Relaxed crystal structures

CoGeAs (P21/c), relaxed in r2SCAN:
{"group": "P2_1/c", "cell": {"a": 5.633, "b": 5.905, "c": 6.122, "beta": 117.31}, "sites": [["Co", "4e", 0.2435, 0.0084, 0.4976], ["Ge", "4e", 0.3417, 0.6423, 0.6832], ["As", "4e", 0.1602, 0.124, 0.8208]]}

Co2Ge3 (P-3m1), relaxed in r2SCAN:
{"group": "P-3m1", "cell": {"a": 4.044, "c": 4.787}, "sites": [["Co", "2d", "1/3", "2/3", 0.1522], ["Ge", "1a", 0, 0, 0], ["Ge", "2d", "1/3", "2/3", 0.6471]]}

CoGeSb (P21/c), relaxed in r2SCAN:
{"group": "P2_1/c", "cell": {"a": 5.988, "b": 6.134, "c": 6.457, "beta": 117.64}, "sites": [["Co", "4e", 0.2637, -0.0057, 0.5035], ["Ge", "4e", 0.3519, 0.6473, 0.7023], ["Sb", "4e", 0.161, 0.1256, 0.8207]]}

Co2OsGe2As4 (P21/c), relaxed in r2SCAN:
{"group": "P2_1/c", "cell": {"a": 8.584, "b": 6.096, "c": 6.152, "beta": 118.09}, "sites": [["Co", "4e", 0.1605, 0.0073, 0.505], ["Os", "2d", 0.5, 0, 0.5], ["Ge", "4e", 0.2169, 0.6457, 0.6717], ["As", "4e", 0.1023, 0.1281, 0.825], ["As", "4e", 0.4398, 0.1327, 0.8264]]}

Co2PtGe4As2 (P21/c), relaxed in r2SCAN:
{"group": "P2_1/c", "cell": {"a": 8.678, "b": 6.015, "c": 6.237, "beta": 117.38}, "sites": [["Co", "4e", 0.1669, -0.0091, 0.4925], ["Pt", "2d", 0.5, 0, 0.5], ["Ge", "4e", 0.107, 0.1441, 0.8148], ["As", "4e", 0.2139, 0.6295, 0.6664], ["Ge", "4e", 0.4228, 0.1167, 0.8206]]}

Co2OsGe4Te2 (P21/c), relaxed in r2SCAN:
{"group": "P2_1/c", "cell": {"a": 9.618, "b": 6.221, "c": 6.42, "beta": 120.06}, "sites": [["Co", "4e", 0.1872, -0.003, 0.4821], ["Os", "2d", 0.5, 0, 0.5], ["Te", "4e", 0.1041, 0.118, 0.7903], ["Ge", "4e", 0.2435, 0.6644, 0.6894], ["Ge", "4e", 0.4172, 0.1927, 0.7411]]}

Co2Ge3Te (P21/c), relaxed in r2SCAN:
{"group": "P2_1/c", "cell": {"a": 10.915, "b": 6.073, "c": 6.277, "beta": 90.6}, "sites": [["Co", "4e", 0.1445, -0.0023, 0.3394], ["Co", "4e", 0.3799, 0.0048, 0.1111], ["Te", "4e", 0.0803, 0.1206, 0.7099], ["Ge", "4e", 0.1903, 0.6595, 0.5024], ["Ge", "4e", 0.3233, 0.1894, 0.4137], ["Ge", "4e", 0.4404, 0.7096, 0.322]]}

Co2OsGe4Te2 (Pbca), relaxed in r2SCAN:
{"group": "Pbca", "cell": {"a": 16.627, "b": 6.234, "c": 6.37}, "sites": [["Co", "8c", 0.3429, 0.0009, 0.714], ["Os", "4a", 0.5, 0, 0.5], ["Te", "8c", 0.2992, 0.113, 0.0931], ["Ge", "8c", 0.3735, 0.6699, 0.8784], ["Ge", "8c", 0.4569, 0.1941, 0.8029]]}

FeCo2Ge2As4 (P21/c), relaxed in r2SCAN:
{"group": "P2_1/c", "cell": {"a": 9.216, "b": 5.929, "c": 6.044, "beta": 121.09}, "sites": [["Co", "4e", 0.18, -0.0029, 0.467], ["Fe", "2d", 0.5, 0, 0.5], ["As", "4e", 0.1063, 0.1253, 0.778], ["As", "4e", 0.234, 0.6378, 0.6596], ["Ge", "4e", 0.4212, 0.1957, 0.7419]]}

Co3IrGe6Te2 (P1), relaxed in r2SCAN:
{"group": "P1", "cell": {"a": 6.169, "b": 6.326, "c": 10.932, "alpha": 90.58, "beta": 90.32, "gamma": 90.18}, "sites": [["Co", "1a", 0, 0, 0], ["Co", "1a", 0.0002, 0.2233, 0.7727], ["Co", "1a", 0.0073, 0.7817, 0.2391], ["Co", "1a", 0.4915, 0.2811, 0.2394], ["Co", "1a", 0.4962, 0.7227, 0.7721], ["Co", "1a", 0.5053, 0.5026, 0.0038], ["Ir", "1a", 0.5, 0.0557, 0.4732], ["Ir", "1a", 0.9917, 0.5551, 0.4745], ["Ge", "1a", 0.1333, 0.4312, 0.277], ["Ge", "1a", 0.1608, 0.8871, 0.8156], ["Ge", "1a", 0.214, 0.713, 0.0657], ["Ge", "1a", 0.2985, 0.2049, 0.0624], ["Ge", "1a", 0.3215, 0.9679, 0.2838], ["Ge", "1a", 0.3361, 0.3896, 0.8162], ["Ge", "1a", 0.6395, 0.4077, 0.4268], ["Ge", "1a", 0.6989, 0.577, 0.1885], ["Ge", "1a", 0.7007, 0.7954, 0.9496], ["Ge", "1a", 0.803, 0.2937, 0.9502], ["Ge", "1a", 0.8474, 0.9017, 0.4258], ["Ge", "1a", 0.8478, 0.1228, 0.1933], ["Te", "1a", 0.1109, 0.1769, 0.5483], ["Te", "1a", 0.3801, 0.6774, 0.5468], ["Te", "1a", 0.6192, 0.0937, 0.7111], ["Te", "1a", 0.8752, 0.5933, 0.7108]]}

Co2OsGe4Te2 (Pc), relaxed in r2SCAN:
{"group": "Pc", "cell": {"a": 9.604, "b": 6.269, "c": 6.407, "beta": 121.41}, "sites": [["Os", "2a", 0.193, 0.7496, 0.482], ["Co", "2a", 0.4976, 0.7512, 0.4938], ["Co", "2a", 0.7908, 0.7532, 0.5114], ["Te", "2a", 0.0925, 0.8651, 0.7806], ["Te", "2a", 0.8758, 0.6298, 0.2087], ["Ge", "2a", 0.2374, 0.4042, 0.6758], ["Ge", "2a", 0.7426, 0.0896, 0.3075], ["Ge", "2a", 0.429, 0.9551, 0.7432], ["Ge", "2a", 0.5552, 0.5449, 0.2519]]}

ReCo3Ge5Te3 (Pc), relaxed in r2SCAN:
{"group": "Pc", "cell": {"a": 11.018, "b": 6.25, "c": 6.436, "beta": 88.62}, "sites": [["Co", "2a", 0.14, 0.7453, 0.341], ["Re", "2a", 0.3835, 0.7536, 0.1069], ["Co", "2a", 0.6297, 0.7555, 0.8977], ["Co", "2a", 0.8574, 0.7572, 0.6678], ["Te", "2a", 0.0783, 0.8716, 0.7132], ["Te", "2a", 0.6629, 0.3747, 0.0376], ["Te", "2a", 0.9248, 0.3739, 0.7909], ["Ge", "2a", 0.186, 0.4125, 0.5043], ["Ge", "2a", 0.3166, 0.9357, 0.4213], ["Ge", "2a", 0.4328, 0.44, 0.3007], ["Ge", "2a", 0.5737, 0.9173, 0.2343], ["Ge", "2a", 0.8128, 0.9044, 1.0161]]}

CoGeTe (Pc), relaxed in r2SCAN:
{"group": "Pc", "cell": {"a": 6.642, "b": 6.175, "c": 6.277, "beta": 122.46}, "sites": [["Co", "2a", 0, 0.7569, 0], ["Co", "2a", 0.4552, 0.757, 0.0261], ["Te", "2a", 0.067, 0.3779, 0.1762], ["Te", "2a", 0.574, 0.3729, 0.2238], ["Ge", "2a", 0.3705, 0.9083, 0.3189], ["Ge", "2a", 0.8701, 0.9025, 0.2733]]}

Co2IrGe3As3 (Pc), relaxed in r2SCAN:
{"group": "Pc", "cell": {"a": 8.7, "b": 5.99, "c": 6.219, "beta": 117.8}, "sites": [["Co", "2a", 0.169, 0.7523, 0.485], ["Co", "2a", 0.8441, 0.7544, 0.5138], ["Ir", "2a", 0.5109, 0.7507, 0.5063], ["As", "2a", 0.1206, 0.8806, 0.8154], ["As", "2a", 0.9044, 0.6151, 0.1873], ["As", "2a", 0.7864, 0.1174, 0.3321], ["Ge", "2a", 0.2312, 0.3897, 0.6682], ["Ge", "2a", 0.4359, 0.8727, 0.8202], ["Ge", "2a", 0.572, 0.6281, 0.1808]]}
